Relaxed structures from a DFT study of one W atom on free-standing monolayer h-BN with a 21.8° tilt boundary of pentagons and heptagons, with N-N bonds

They can include metastable forms and reference structures, such as a clean host or a free molecule. Learned potentials proposed many of the starting structures, and made any amorphous part.

A slab (B48N48W), relaxed in r2SCAN+rVV10:
97
Lattice="13.253 0 0 0 19.338 0 0 0 14" pbc="T T F"
N 2.92 0.004 5.423
N 9.542 0.004 5.412
B 10.404 18.234 5.529
N 5.154 0.717 5.61
N 11.778 0.719 5.596
B 3.782 1.11 5.562
B 10.404 1.111 5.557
B 3.782 18.234 5.552
N 5.154 18.627 5.605
N 11.779 18.63 5.572
B 1.527 0.006 5.688
B 8.149 0.003 5.686
B 6.171 1.684 5.849
B 12.797 1.684 5.843
N 3.289 2.397 5.802
N 9.914 2.396 5.806
N 3.29 16.944 5.78
N 9.913 16.944 5.765
B 6.171 17.658 5.835
N 0.961 17.982 5.841
N 7.581 17.979 5.84
N 0.954 1.363 5.85
N 7.581 1.362 5.856
B 1.866 16.819 5.934
B 8.488 16.819 5.929
B 12.798 17.673 5.872
B 1.863 2.523 5.952
B 8.489 2.522 5.957
N 5.676 16.282 6.032
N 12.3 16.282 6.044
N 5.676 3.059 6.052
N 12.302 3.058 6.053
B 4.264 3.405 6.085
B 10.89 3.404 6.089
B 4.264 15.935 6.063
B 10.882 15.935 6.066
N 1.393 3.855 6.243
N 8.02 3.855 6.248
N 1.394 15.485 6.223
N 8.02 15.486 6.223
B 6.607 4.132 6.304
B 13.234 4.131 6.303
B 6.607 15.209 6.283
B 13.238 15.204 6.292
N 3.783 4.719 6.414
N 10.409 4.718 6.418
N 3.783 14.621 6.393
N 10.407 14.62 6.393
B 2.346 4.921 6.484
B 8.973 4.921 6.488
B 2.348 14.418 6.466
B 8.97 14.418 6.465
N 6.139 5.472 6.596
N 12.765 5.471 6.597
B 4.734 13.558 6.64
B 11.359 13.557 6.643
N 6.139 13.869 6.578
N 12.765 13.867 6.579
B 4.733 5.783 6.657
B 11.36 5.782 6.66
N 1.867 6.229 6.837
N 8.494 6.229 6.839
N 1.867 13.112 6.823
N 8.493 13.112 6.822
B 0.446 6.527 6.882
B 7.073 6.527 6.882
N 4.269 12.22 6.944
N 10.896 12.22 6.945
B 0.447 12.812 6.869
B 7.072 12.814 6.868
N 4.269 7.122 6.956
N 10.896 7.121 6.958
B 2.842 7.253 7.121
B 9.468 7.253 7.123
B 5.179 8.265 7.138
B 11.806 8.264 7.139
B 5.179 11.078 7.132
B 11.805 11.077 7.133
B 2.842 12.089 7.111
B 9.467 12.089 7.111
N 6.589 7.88 7.174
N 13.215 7.879 7.174
N 6.588 11.463 7.165
N 13.215 11.462 7.166
N 4.63 9.672 7.268
N 11.256 9.672 7.269
B 0.959 8.842 7.495
B 7.585 8.842 7.494
B 3.189 9.672 7.496
B 9.815 9.672 7.497
B 0.959 10.501 7.491
B 7.585 10.502 7.49
N 2.357 8.496 7.556
N 8.984 8.496 7.556
N 2.357 10.848 7.551
N 8.983 10.848 7.55
W 12.401 17.415 8.588

A slab (B48N48W), relaxed in r2SCAN+rVV10:
97
Lattice="13.253 0 0 0 19.338 0 0 0 14" pbc="T T F"
N 2.926 19.321 5.502
N 9.546 19.321 5.516
B 3.788 1.09 5.644
B 10.41 1.089 5.645
B 3.788 18.213 5.634
B 10.409 18.214 5.642
N 5.16 0.696 5.697
N 11.784 0.698 5.682
N 5.16 18.605 5.691
N 11.784 18.607 5.678
B 1.536 19.329 5.79
B 8.153 19.32 5.784
N 7.586 1.343 5.944
N 0.958 1.352 5.919
B 6.176 1.665 5.935
B 12.799 1.669 5.917
N 3.295 2.378 5.882
N 9.919 2.377 5.884
N 3.296 16.921 5.862
N 9.919 16.925 5.882
B 6.176 17.637 5.929
B 12.792 17.634 5.924
N 0.958 17.954 5.926
N 7.585 17.959 5.942
B 1.87 2.51 6.025
B 8.494 2.503 6.038
B 1.875 16.788 6.023
B 8.494 16.799 6.036
N 5.681 3.039 6.135
N 12.307 3.043 6.121
N 5.682 16.261 6.125
N 12.306 16.259 6.121
B 4.269 3.386 6.166
B 10.894 3.387 6.16
B 4.271 15.913 6.152
B 10.893 15.914 6.159
N 1.398 3.841 6.312
N 8.025 3.836 6.326
N 1.399 15.459 6.306
N 8.025 15.465 6.323
B 6.613 4.113 6.385
B 13.239 4.116 6.372
B 6.613 15.188 6.379
B 13.238 15.185 6.37
N 3.788 4.701 6.491
N 10.414 4.701 6.49
N 3.788 14.6 6.482
N 10.413 14.6 6.488
B 2.352 4.905 6.559
B 8.978 4.903 6.564
B 2.353 14.394 6.552
B 8.977 14.399 6.562
N 6.144 5.453 6.677
N 12.77 5.455 6.669
B 4.739 5.764 6.738
B 11.365 5.765 6.734
B 4.739 13.536 6.732
B 11.364 13.537 6.732
N 6.144 13.848 6.672
N 12.77 13.847 6.666
N 1.873 6.212 6.914
N 8.499 6.21 6.918
N 1.873 13.089 6.91
N 8.499 13.092 6.917
B 0.451 6.509 6.959
B 7.078 6.508 6.964
N 4.275 7.103 7.038
N 10.901 7.103 7.036
N 4.275 12.199 7.035
N 10.901 12.199 7.036
B 0.451 12.792 6.956
B 7.078 12.794 6.962
B 2.847 7.234 7.204
B 9.473 7.233 7.204
B 5.184 8.245 7.225
B 11.811 8.245 7.222
B 5.184 11.057 7.223
B 11.811 11.057 7.221
B 2.847 12.068 7.201
B 9.473 12.069 7.203
N 6.594 7.86 7.259
N 13.22 7.86 7.256
N 6.594 11.442 7.258
N 13.22 11.442 7.255
N 4.635 9.651 7.358
N 11.261 9.651 7.356
N 2.362 8.475 7.643
N 8.989 8.475 7.643
B 0.964 8.821 7.581
B 7.591 8.821 7.582
B 3.194 9.651 7.586
B 9.821 9.651 7.585
B 0.964 10.481 7.581
B 7.59 10.481 7.582
N 2.362 10.827 7.642
N 8.989 10.827 7.642
W 1.108 18.62 8.498

A slab (B48N48W), relaxed in r2SCAN+rVV10:
97
Lattice="13.253 0 0 0 19.338 0 0 0 14" pbc="T T F"
N 2.946 19.335 5.504
N 9.567 19.335 5.522
B 3.809 1.104 5.647
B 3.809 18.227 5.638
B 10.43 18.228 5.647
N 5.18 0.711 5.699
N 11.805 0.712 5.689
B 10.43 1.103 5.65
N 5.18 18.619 5.694
N 11.804 18.621 5.684
B 1.557 0.005 5.798
B 8.174 19.335 5.789
N 0.978 1.367 5.926
N 7.606 1.357 5.948
B 6.197 1.679 5.939
B 12.819 1.683 5.923
N 3.315 2.392 5.886
N 9.94 2.391 5.888
N 3.317 16.936 5.867
N 9.94 16.94 5.887
B 12.813 17.648 5.93
B 6.197 17.651 5.933
N 0.978 17.968 5.933
N 7.606 17.973 5.946
B 1.89 2.525 6.03
B 8.515 2.517 6.043
B 1.895 16.802 6.029
B 8.514 16.813 6.041
N 5.702 3.054 6.139
N 12.327 3.057 6.126
N 5.702 16.275 6.129
N 12.326 16.273 6.127
B 4.29 3.4 6.171
B 10.915 3.402 6.165
B 4.291 15.927 6.157
B 10.913 15.928 6.165
N 1.419 3.855 6.318
N 8.045 3.85 6.33
N 1.419 15.473 6.312
N 8.045 15.479 6.328
B 0.006 4.13 6.377
B 6.633 4.127 6.389
B 0.006 15.199 6.376
B 6.633 15.202 6.383
N 3.808 4.715 6.496
N 10.434 4.716 6.494
N 3.809 14.614 6.487
N 10.434 14.615 6.494
B 2.373 4.92 6.564
B 8.998 4.917 6.569
B 2.373 14.409 6.558
B 8.998 14.413 6.567
N 6.165 5.467 6.682
N 12.791 5.469 6.674
B 4.759 5.778 6.743
B 11.385 5.779 6.738
B 4.759 13.551 6.737
B 11.385 13.551 6.738
N 6.165 13.862 6.676
N 12.791 13.861 6.672
N 1.893 6.226 6.92
N 8.52 6.224 6.923
N 1.893 13.104 6.915
N 8.519 13.106 6.921
B 0.472 6.523 6.964
B 7.098 6.522 6.969
N 4.295 7.117 7.044
N 10.921 7.117 7.041
N 4.295 12.213 7.04
N 10.921 12.214 7.041
B 0.472 12.806 6.962
B 7.098 12.808 6.966
B 2.868 7.248 7.209
B 9.494 7.247 7.209
B 5.205 8.259 7.23
B 11.831 8.259 7.227
B 5.205 11.071 7.228
B 11.831 11.071 7.226
B 2.868 12.082 7.206
B 9.494 12.083 7.208
N 6.615 7.874 7.264
N 13.241 7.874 7.261
N 6.614 11.456 7.262
N 13.241 11.456 7.26
N 4.656 9.665 7.363
N 11.282 9.665 7.361
N 2.383 8.489 7.649
N 9.009 8.489 7.648
B 0.984 8.835 7.587
B 7.611 8.835 7.587
B 3.215 9.665 7.592
B 9.841 9.665 7.59
B 0.984 10.495 7.586
B 7.611 10.495 7.586
N 2.383 10.841 7.647
N 9.009 10.841 7.647
W 1.181 18.69 8.496

A slab (B48N48W, net moment 4 μB), relaxed in r2SCAN+rVV10:
97
Lattice="13.253 0 0 0 19.338 0 0 0 14" pbc="T T F"
N 2.92 0.001 5.499
N 9.541 0.001 5.519
B 3.783 18.229 5.617
B 10.404 18.23 5.622
N 5.154 0.713 5.706
N 11.778 0.712 5.695
B 3.782 1.106 5.658
B 10.403 1.105 5.668
N 5.154 18.622 5.68
N 11.778 18.621 5.669
N 3.289 16.937 5.83
N 9.914 16.937 5.835
B 1.531 19.326 5.793
B 8.147 19.335 5.785
N 3.291 2.392 5.913
N 9.914 2.388 5.933
B 6.17 17.65 5.903
B 12.793 17.646 5.886
N 0.952 17.962 5.893
N 7.58 17.972 5.918
N 0.952 1.36 5.955
N 7.58 1.355 5.968
B 6.17 1.677 5.961
B 12.787 1.68 5.956
B 1.864 16.803 5.977
B 8.488 16.81 5.992
B 1.869 2.525 6.071
B 8.488 2.513 6.083
B 4.263 15.925 6.106
B 10.888 15.924 6.102
N 5.676 16.272 6.081
N 12.301 16.269 6.068
N 5.676 3.05 6.178
N 12.3 3.053 6.175
B 4.265 3.398 6.211
B 10.887 3.397 6.218
B 6.607 15.197 6.324
B 13.233 15.194 6.312
N 1.393 15.469 6.251
N 8.019 15.474 6.265
N 8.019 3.844 6.383
N 1.393 3.851 6.368
B 6.607 4.122 6.438
B 13.233 4.125 6.43
N 3.782 14.608 6.424
N 10.408 14.608 6.423
N 3.782 4.709 6.548
B 2.346 14.404 6.493
B 8.972 14.407 6.499
N 10.408 4.709 6.553
B 2.347 4.915 6.616
B 8.972 4.911 6.625
N 6.138 13.856 6.614
N 12.764 13.854 6.606
N 6.138 5.462 6.732
N 12.765 5.463 6.727
B 4.733 13.546 6.677
B 11.359 13.545 6.673
B 4.733 5.774 6.79
B 11.359 5.774 6.79
B 0.446 12.802 6.903
B 7.072 12.804 6.908
N 1.867 13.099 6.852
N 8.493 13.1 6.856
N 1.867 6.221 6.969
N 8.493 6.219 6.975
B 0.446 6.52 7.009
B 7.072 6.518 7.013
N 4.269 12.21 6.989
N 10.895 12.21 6.987
N 4.269 7.114 7.08
N 10.895 7.114 7.08
B 2.841 7.247 7.246
B 9.467 7.246 7.247
B 5.179 8.259 7.247
B 11.805 8.259 7.246
B 5.178 11.071 7.194
B 11.805 11.071 7.192
N 6.588 11.456 7.221
N 13.215 11.455 7.218
B 2.841 12.081 7.154
B 9.467 12.081 7.155
N 6.588 7.874 7.291
N 13.215 7.874 7.288
N 4.629 9.667 7.355
N 11.256 9.667 7.353
B 0.958 8.841 7.596
B 7.585 8.841 7.597
B 3.188 9.67 7.583
B 9.815 9.67 7.582
B 0.958 10.5 7.56
B 7.584 10.5 7.561
N 2.356 10.847 7.613
N 8.983 10.846 7.613
N 2.357 8.495 7.666
N 8.983 8.495 7.666
W 1.15 0.571 8.501

A slab (B48N48W), relaxed in r2SCAN+rVV10:
97
Lattice="13.253 0 0 0 19.338 0 0 0 14" pbc="T T F"
W 12.397 15.636 4.925
N 2.921 0.014 6.948
N 9.545 0.014 6.95
N 5.156 0.728 7.127
N 11.781 0.729 7.126
B 3.783 1.121 7.075
B 10.408 1.121 7.078
B 3.783 18.246 7.083
B 10.407 18.246 7.08
N 5.155 18.638 7.132
N 11.781 18.64 7.128
B 1.527 0.017 7.209
B 8.15 0.014 7.212
N 3.291 2.41 7.304
N 9.917 2.41 7.309
N 3.291 16.957 7.32
N 9.914 16.958 7.316
B 12.804 17.676 7.347
N 0.957 1.376 7.362
N 7.583 1.375 7.367
B 6.173 1.697 7.357
B 12.8 1.698 7.355
B 6.172 17.67 7.365
N 0.959 17.993 7.37
N 7.582 17.991 7.372
B 1.865 2.537 7.454
B 8.491 2.536 7.459
N 12.305 16.292 7.544
B 1.868 16.832 7.467
B 8.488 16.831 7.467
N 5.678 3.073 7.553
N 12.305 3.073 7.552
B 4.266 3.419 7.583
B 10.892 3.419 7.586
B 4.266 15.948 7.599
B 10.884 15.941 7.575
N 5.678 16.294 7.566
N 1.395 3.87 7.74
N 8.022 3.87 7.744
B 6.61 4.146 7.801
B 13.236 4.147 7.799
B 6.609 15.22 7.813
B 13.242 15.21 7.795
N 1.399 15.498 7.76
N 8.021 15.497 7.754
N 3.785 4.734 7.909
N 10.411 4.734 7.912
N 3.785 14.633 7.927
N 10.409 14.63 7.923
B 2.349 4.936 7.98
B 8.975 4.936 7.983
B 2.351 14.43 7.998
B 8.973 14.429 7.995
N 6.141 5.487 8.094
N 12.768 5.487 8.094
N 6.141 13.88 8.107
N 12.767 13.877 8.108
B 4.736 5.797 8.155
B 11.362 5.797 8.157
B 4.736 13.569 8.17
B 11.361 13.566 8.168
N 1.87 6.243 8.336
N 8.496 6.243 8.338
B 0.449 6.541 8.382
B 7.075 6.54 8.383
B 0.449 12.823 8.395
B 7.074 12.825 8.395
N 1.87 13.123 8.35
N 8.495 13.123 8.351
N 4.272 7.135 8.459
N 10.898 7.134 8.461
N 4.272 12.231 8.47
N 10.898 12.231 8.472
B 2.844 7.265 8.626
B 9.47 7.265 8.627
B 5.181 8.276 8.648
B 11.808 8.276 8.649
B 2.844 12.099 8.636
B 9.47 12.1 8.637
N 6.591 7.891 8.682
N 13.218 7.891 8.682
B 5.181 11.088 8.654
B 11.808 11.087 8.655
N 6.591 11.473 8.69
N 13.217 11.473 8.691
N 4.632 9.682 8.785
N 11.258 9.682 8.787
B 0.961 8.851 9.008
B 7.587 8.852 9.008
B 3.191 9.681 9.014
B 9.818 9.682 9.015
B 0.961 10.511 9.013
B 7.587 10.511 9.012
N 2.36 8.505 9.069
N 8.986 8.506 9.069
N 2.36 10.857 9.074
N 8.986 10.858 9.075

A slab (B48N48W, net moment 2 μB), relaxed in r2SCAN+rVV10:
97
Lattice="13.253 0 0 0 19.338 0 0 0 14" pbc="T T F"
W 1.252 0.001 4.739
N 2.943 19.323 7.085
N 9.566 19.323 7.138
B 3.805 1.094 7.24
B 3.805 18.213 7.24
N 5.176 0.699 7.305
N 11.802 0.7 7.314
B 10.429 1.092 7.266
B 10.429 18.216 7.268
N 5.176 18.608 7.305
N 11.802 18.608 7.315
B 1.527 19.323 7.31
B 8.171 19.323 7.399
N 0.975 1.356 7.545
B 6.193 1.667 7.544
B 12.817 1.673 7.543
N 3.311 2.381 7.485
N 9.937 2.38 7.5
N 3.311 16.927 7.486
N 9.937 16.928 7.503
B 6.193 17.64 7.545
B 12.817 17.634 7.544
N 0.975 17.951 7.546
N 7.602 1.346 7.556
B 1.886 2.511 7.642
B 1.886 16.796 7.643
N 7.602 17.962 7.557
B 8.511 2.506 7.651
N 5.698 3.043 7.743
N 12.323 3.046 7.745
N 5.698 16.265 7.745
N 12.323 16.262 7.748
B 8.511 16.802 7.653
B 4.286 3.389 7.773
B 10.911 3.391 7.779
B 4.286 15.919 7.775
B 10.911 15.917 7.782
N 1.415 3.842 7.935
N 8.041 3.84 7.937
N 1.415 15.466 7.938
N 8.041 15.468 7.941
B 0.003 4.119 7.993
B 6.629 4.116 7.994
B 0.003 15.189 7.996
B 6.629 15.192 7.997
N 3.804 4.703 8.105
N 10.43 4.705 8.106
N 3.804 14.605 8.108
N 10.43 14.603 8.11
B 2.369 4.907 8.176
B 8.994 4.906 8.177
B 2.369 14.401 8.179
B 8.994 14.402 8.181
N 6.16 5.456 8.288
N 12.787 5.458 8.288
N 12.787 13.85 8.291
N 6.16 13.852 8.291
B 4.755 5.767 8.35
B 11.381 5.768 8.35
B 4.755 13.541 8.353
B 11.381 13.54 8.354
N 1.889 6.214 8.532
N 8.515 6.214 8.531
N 1.889 13.094 8.535
N 8.515 13.094 8.535
B 0.468 6.512 8.577
B 7.094 6.511 8.576
B 0.468 12.796 8.58
B 7.094 12.797 8.579
N 4.291 7.105 8.653
N 10.917 7.106 8.653
N 4.291 12.203 8.655
N 10.917 12.202 8.656
B 2.864 7.236 8.819
B 9.49 7.236 8.819
B 5.201 8.248 8.838
B 11.827 8.248 8.84
B 5.201 11.06 8.84
B 11.827 11.06 8.841
B 2.864 12.071 8.822
B 9.49 12.072 8.822
N 6.61 7.863 8.873
N 13.237 7.863 8.874
N 6.61 11.445 8.875
N 13.237 11.445 8.876
N 4.652 9.654 8.974
N 11.278 9.654 8.975
B 0.981 8.824 9.199
B 7.607 8.824 9.197
B 3.211 9.654 9.203
B 9.837 9.654 9.203
B 0.981 10.483 9.2
B 7.607 10.483 9.198
N 2.379 8.478 9.26
N 9.005 8.478 9.259
N 2.379 10.83 9.261
N 9.005 10.83 9.261

A slab (B48N48W, net moment 2 μB), relaxed in r2SCAN+rVV10:
97
Lattice="13.253 0 0 0 19.338 0 0 0 14" pbc="T T F"
W 13.21 18.642 5.062
N 2.926 0.002 6.543
B 1.456 0.018 6.657
B 10.422 18.221 6.749
N 9.569 19.336 6.728
B 3.775 1.104 6.779
B 3.77 18.247 6.808
N 11.861 18.632 6.751
N 5.16 0.716 6.9
N 5.156 18.627 6.921
B 10.421 1.09 7.014
N 9.945 16.941 7.04
B 8.165 19.331 7.022
N 11.797 0.717 7.064
N 3.302 2.401 7.074
N 3.295 16.952 7.125
N 7.597 17.972 7.142
N 7.593 1.339 7.248
N 0.973 1.397 7.17
B 6.174 1.668 7.198
B 8.505 16.816 7.226
B 6.172 17.662 7.154
B 12.84 1.698 7.28
B 1.88 2.526 7.293
B 12.833 17.614 7.271
N 0.964 17.962 7.251
N 9.93 2.351 7.351
B 8.498 2.492 7.425
N 5.691 3.046 7.414
B 4.273 3.39 7.422
B 10.901 15.933 7.428
B 4.271 15.951 7.431
N 5.687 16.285 7.372
B 1.885 16.818 7.355
N 8.038 15.488 7.544
N 12.308 16.279 7.496
N 12.316 3.039 7.57
B 10.905 3.369 7.626
B 6.62 15.215 7.62
N 1.412 3.848 7.662
N 8.032 3.826 7.706
B 6.617 4.111 7.71
N 1.409 15.498 7.701
B 0.004 4.115 7.777
N 3.798 4.704 7.794
B 8.983 14.419 7.807
N 3.795 14.638 7.803
N 10.421 14.627 7.768
B 0.001 15.212 7.756
N 10.422 4.686 7.93
B 2.364 4.911 7.889
N 6.154 13.875 7.929
B 2.364 14.429 7.91
B 8.984 4.892 7.964
N 6.153 5.455 7.998
B 4.747 5.767 8.045
B 4.747 13.569 8.023
B 11.374 13.564 8.047
N 12.78 13.875 8.028
N 12.781 5.454 8.073
B 11.376 5.759 8.141
B 7.084 12.816 8.209
N 8.507 13.113 8.163
N 1.885 6.219 8.252
N 8.506 6.209 8.281
B 0.464 6.515 8.317
B 7.084 6.51 8.292
N 4.285 7.111 8.34
N 4.284 12.228 8.329
N 10.911 12.223 8.328
B 0.463 12.817 8.302
N 1.883 13.12 8.256
N 10.911 7.106 8.405
B 2.859 7.246 8.513
B 9.48 7.24 8.549
B 5.193 8.256 8.514
B 5.192 11.079 8.494
B 11.82 11.077 8.53
N 6.602 11.464 8.506
B 2.86 12.092 8.512
B 9.479 12.089 8.463
N 6.602 7.87 8.558
N 13.231 7.873 8.592
B 11.821 8.255 8.559
N 4.646 9.67 8.635
N 13.23 11.463 8.578
N 11.271 9.669 8.664
B 7.595 10.5 8.83
N 2.377 8.494 8.938
N 8.993 8.497 8.938
B 0.978 8.839 8.888
B 7.595 8.84 8.86
B 3.208 9.669 8.871
B 9.826 9.671 8.868
B 0.978 10.499 8.885
N 2.376 10.845 8.935
N 8.993 10.847 8.892

A slab (B48N48W, net moment 4 μB), relaxed in r2SCAN+rVV10:
97
Lattice="13.253 0 0 0 19.338 0 0 0 14" pbc="T T F"
W 1.221 0.03 4.733
N 2.92 0.001 7.083
N 9.543 0.001 7.144
B 3.782 1.11 7.243
B 3.782 18.229 7.236
B 1.505 0 7.31
N 5.153 0.715 7.308
N 11.779 0.715 7.323
B 10.406 1.107 7.276
B 10.406 18.232 7.269
N 5.153 18.624 7.304
N 11.779 18.624 7.318
B 8.148 0 7.403
N 0.952 1.371 7.549
B 12.794 1.688 7.55
N 3.288 2.396 7.491
N 9.914 2.395 7.512
N 3.288 16.942 7.478
N 9.914 16.942 7.499
B 12.794 17.649 7.541
B 6.17 17.655 7.542
N 0.952 17.966 7.542
N 7.579 1.361 7.564
B 6.17 1.682 7.551
B 1.863 2.526 7.648
B 1.863 16.811 7.636
B 8.488 16.816 7.649
N 7.579 17.977 7.556
B 8.488 2.521 7.662
N 5.675 16.279 7.739
N 12.3 16.276 7.741
N 5.675 3.057 7.753
N 12.3 3.061 7.755
B 4.263 3.404 7.783
B 10.888 3.405 7.791
B 4.263 15.933 7.767
B 10.888 15.931 7.775
N 1.393 3.857 7.945
N 1.393 15.48 7.929
N 8.018 15.482 7.934
N 8.018 3.854 7.95
B 6.606 4.13 8.006
B 13.233 4.133 8.004
B 6.606 15.206 7.99
B 13.233 15.203 7.988
N 3.781 4.717 8.116
N 10.407 4.719 8.119
N 3.781 14.619 8.099
N 10.407 14.617 8.102
B 2.346 4.922 8.187
B 8.971 4.92 8.191
B 2.346 14.415 8.171
B 8.971 14.416 8.173
N 6.138 5.471 8.301
N 12.764 5.473 8.299
B 4.732 13.555 8.347
B 11.358 13.554 8.346
N 6.138 13.866 8.285
N 12.764 13.864 8.283
B 4.732 5.781 8.362
B 11.358 5.783 8.362
N 1.867 6.229 8.543
N 8.492 6.228 8.545
N 1.866 13.108 8.528
N 8.492 13.109 8.529
B 0.445 6.527 8.587
B 7.071 6.525 8.589
B 0.445 12.81 8.573
B 7.071 12.811 8.574
N 4.268 7.12 8.663
N 10.894 7.12 8.663
N 4.268 12.218 8.651
N 10.894 12.217 8.651
B 2.841 7.251 8.829
B 9.467 7.251 8.83
B 5.178 8.263 8.846
B 11.804 8.263 8.846
B 5.178 11.076 8.839
B 11.804 11.075 8.839
B 2.841 12.087 8.817
B 9.467 12.086 8.817
N 6.587 7.878 8.882
N 13.214 7.878 8.882
N 6.587 11.46 8.873
N 13.214 11.46 8.873
N 4.629 9.669 8.977
N 11.255 9.669 8.978
B 0.958 8.84 9.204
B 7.584 8.84 9.204
B 3.188 9.67 9.206
B 9.814 9.67 9.206
B 0.958 10.499 9.2
B 7.584 10.499 9.199
N 2.356 8.494 9.266
N 8.982 8.494 9.267
N 2.356 10.846 9.26
N 8.982 10.846 9.26

A slab (B48N48W), relaxed in r2SCAN+rVV10:
97
Lattice="13.253 0 0 0 19.338 0 0 0 14" pbc="T T F"
N 11.798 0.948 5.537
B 10.429 1.099 5.826
B 12.82 1.764 6.089
B 3.792 1.082 6.349
N 0.98 1.398 6.314
N 2.918 19.31 6.338
N 9.935 2.382 6.421
N 9.652 19.288 6.357
B 1.497 0.014 6.514
N 5.168 0.69 6.458
N 3.315 2.395 6.457
B 1.881 2.534 6.511
B 6.196 1.655 6.639
N 12.303 3.118 6.619
B 10.882 3.47 6.63
B 3.781 18.222 6.566
N 5.164 18.606 6.572
B 8.223 19.314 6.627
N 7.618 1.335 6.651
B 8.511 2.498 6.718
N 5.701 3.041 6.787
B 4.286 3.396 6.767
N 1.406 3.877 6.831
B 0.005 4.166 6.95
N 3.277 16.954 6.868
B 6.191 17.666 6.868
N 0.913 18.018 6.94
N 7.611 17.995 6.919
N 8.044 3.833 6.995
B 6.626 4.112 7.047
N 10.41 4.753 7.034
B 1.843 16.848 7.033
N 3.8 4.717 7.082
B 2.363 4.925 7.135
B 4.265 15.949 7.136
N 5.686 16.294 7.097
B 10.453 18.323 7.092
B 8.979 4.925 7.189
B 8.508 16.848 7.159
N 6.155 5.454 7.336
N 12.778 5.482 7.295
B 11.37 5.794 7.349
B 6.615 15.217 7.343
N 1.397 15.505 7.349
N 8.03 15.5 7.347
N 9.926 17.03 7.285
B 12.787 17.685 7.339
B 4.748 5.77 7.375
N 3.79 14.627 7.449
N 12.313 16.299 7.388
N 1.882 6.219 7.547
B 2.354 14.428 7.532
B 13.244 15.213 7.459
B 10.895 15.985 7.455
N 8.503 6.216 7.583
B 0.463 6.524 7.615
B 7.082 6.508 7.644
B 4.742 13.554 7.646
N 6.148 13.866 7.593
B 8.978 14.43 7.595
N 10.414 14.642 7.604
W 11.48 1.207 7.664
N 4.284 7.102 7.707
N 10.907 7.112 7.716
B 11.368 13.56 7.742
N 12.774 13.861 7.673
N 11.772 18.654 7.704
N 1.878 13.104 7.838
B 2.857 7.23 7.874
B 9.478 7.234 7.891
B 5.19 8.239 7.938
B 11.818 8.246 7.95
N 4.279 12.204 7.898
N 10.904 12.205 7.95
B 0.458 12.797 7.885
B 7.079 12.801 7.855
N 8.499 13.102 7.852
N 6.599 7.851 7.969
N 13.228 7.859 7.964
B 5.188 11.054 8.038
N 4.642 9.641 8.117
N 11.266 9.643 8.143
B 11.815 11.055 8.073
N 6.597 11.437 8.091
N 13.227 11.434 8.117
B 2.853 12.068 8.068
B 9.475 12.068 8.096
B 0.975 8.806 8.321
B 7.593 8.804 8.32
B 3.202 9.634 8.346
N 2.372 8.455 8.359
N 8.992 8.457 8.373
B 9.824 9.634 8.363
B 0.973 10.461 8.39
B 7.591 10.462 8.379
N 2.371 10.806 8.454
N 8.989 10.804 8.463

A slab (B48N48W), relaxed in r2SCAN+rVV10:
97
Lattice="13.253 0 0 0 19.338 0 0 0 14" pbc="T T F"
N 11.731 1.353 5.212
N 0.743 1.96 5.625
B 12.63 2.416 5.558
N 11.862 18.113 5.606
B 1.653 18.824 5.597
B 10.411 1.272 5.803
N 3.009 19.176 5.773
N 9.669 0.018 6.015
W 13.093 0.207 6.037
B 10.479 18.141 6.039
B 3.733 1.072 6.074
B 1.802 2.789 6.13
B 12.809 17.175 6.106
N 1.022 17.55 6.066
N 3.234 2.419 6.242
N 12.173 3.595 6.173
N 9.881 2.502 6.334
B 3.861 18.133 6.257
N 5.116 0.706 6.395
B 8.269 0.012 6.465
N 5.184 18.61 6.512
N 7.607 1.353 6.631
B 6.163 1.668 6.632
B 10.787 3.634 6.554
N 1.365 4.094 6.623
B 1.953 16.566 6.616
N 3.367 16.842 6.597
N 9.981 16.928 6.643
B 8.487 2.55 6.711
B 4.217 3.398 6.727
B 13.197 4.437 6.715
N 5.646 3.047 6.821
N 12.344 16.002 6.756
B 6.241 17.681 6.814
N 7.672 17.998 6.764
B 10.912 15.845 6.949
B 8.565 16.828 6.927
N 7.995 3.85 7.142
N 3.759 4.732 7.119
B 2.33 5.027 7.141
N 1.458 15.327 7.129
B 4.336 15.908 7.096
N 5.742 16.301 7.112
B 6.576 4.113 7.176
N 10.345 4.809 7.236
B 0.039 15.034 7.21
N 8.084 15.513 7.347
B 8.924 4.939 7.432
N 12.74 5.624 7.376
B 6.669 15.234 7.421
N 6.116 5.452 7.524
B 4.711 5.769 7.511
B 11.323 5.853 7.545
N 3.84 14.611 7.525
N 10.439 14.597 7.485
B 2.411 14.342 7.569
B 9.008 14.422 7.615
N 1.862 6.278 7.696
N 12.806 13.784 7.711
B 0.442 6.597 7.805
B 11.387 13.527 7.786
B 4.786 13.559 7.818
N 6.189 13.891 7.753
N 8.46 6.213 7.902
B 7.041 6.5 7.905
N 4.263 7.108 7.883
N 10.872 7.135 8.029
B 7.107 12.823 8.04
N 1.914 13.079 8.042
N 8.526 13.122 8.014
B 2.844 7.255 8.081
N 4.308 12.218 8.135
B 0.488 12.764 8.084
B 9.441 7.236 8.214
N 6.576 7.854 8.227
B 5.175 8.239 8.159
N 10.917 12.208 8.153
N 13.217 7.896 8.273
B 11.799 8.264 8.265
B 5.206 11.064 8.269
N 6.613 11.461 8.298
B 2.887 12.065 8.341
B 9.486 12.081 8.302
N 4.646 9.65 8.358
B 11.823 11.06 8.353
N 13.243 11.432 8.425
N 11.254 9.659 8.453
N 2.38 8.461 8.644
B 7.568 8.817 8.589
B 3.215 9.64 8.637
B 7.59 10.484 8.615
N 8.965 8.473 8.679
B 0.98 8.819 8.655
B 9.808 9.65 8.654
B 0.995 10.474 8.741
N 8.987 10.831 8.713
N 2.4 10.821 8.788
